Relaxed point defects in In2Se3 (Fddd)

Each is one defect in a periodic cell, named by the atoms that it adds and removes. Nearby atoms may have rearranged, and its site needn't be the most stable one. Unless it was free, the lattice is the bulk crystal's, which may come from another functional.

One In vacancy (In23Se36, net moment 1 μB), relaxed in r2SCAN+rVV10:
59
Lattice="11.2103 0 0 -5.6051 11.7167 0 5.6051 0 11.8247" pbc="T T T"
In 2.831 1.837 0.098
In 8.504 5.707 0.103
In 2.845 9.657 0.14
Se 0.045 1.831 0.228
Se 5.624 1.869 0.173
In -0.008 7.831 1.706
In 5.632 3.992 1.836
Se 2.869 3.843 1.89
Se -2.663 7.642 1.935
Se 2.642 7.568 1.856
In 5.723 11.392 1.944
Se -2.8 11.49 1.883
Se 8.33 3.768 1.999
Se 2.991 11.612 1.955
Se 5.365 9.186 3.587
Se 0.215 9.559 3.929
In 2.83 2.458 4.049
Se 5.696 5.611 4.009
Se 5.33 1.732 4.106
Se -0.067 5.528 4.083
In 8.434 5.73 4.07
In 2.88 9.725 4.171
Se 11.76 1.226 4.482
In 0.148 7.656 5.806
Se 8.484 7.827 5.782
Se 7.446 11.495 5.834
Se 8.547 0.046 5.886
In 5.944 0.018 6.021
In 5.659 3.801 5.964
Se 8.41 3.787 5.998
Se 2.875 7.708 6.013
In 5.759 8.024 5.955
Se 2.771 3.955 6.168
In 11.192 3.974 6.279
In 13.804 1.723 7.745
In 8.419 5.908 7.713
Se 5.75 5.969 7.742
Se 0.049 9.797 7.749
In 2.834 9.781 7.742
Se 5.296 1.873 7.884
Se 5.591 9.861 7.858
Se 11.079 6.013 7.979
Se 11.179 2.032 8.059
Se 8.261 0.059 9.813
Se 2.919 7.911 9.848
Se 8.339 7.926 9.77
In 5.638 7.912 9.887
Se 8.502 11.696 9.908
Se 8.492 3.916 9.978
Se 13.965 3.883 9.976
In 11.244 3.777 10.077
In -0.014 11.664 10.053
In 8.456 5.985 11.571
Se 5.605 5.844 11.678
Se 11.207 9.575 11.734
In 2.849 9.805 11.68
In 14.077 1.898 11.804
Se 11.257 5.883 11.782
Se 5.666 9.857 11.779
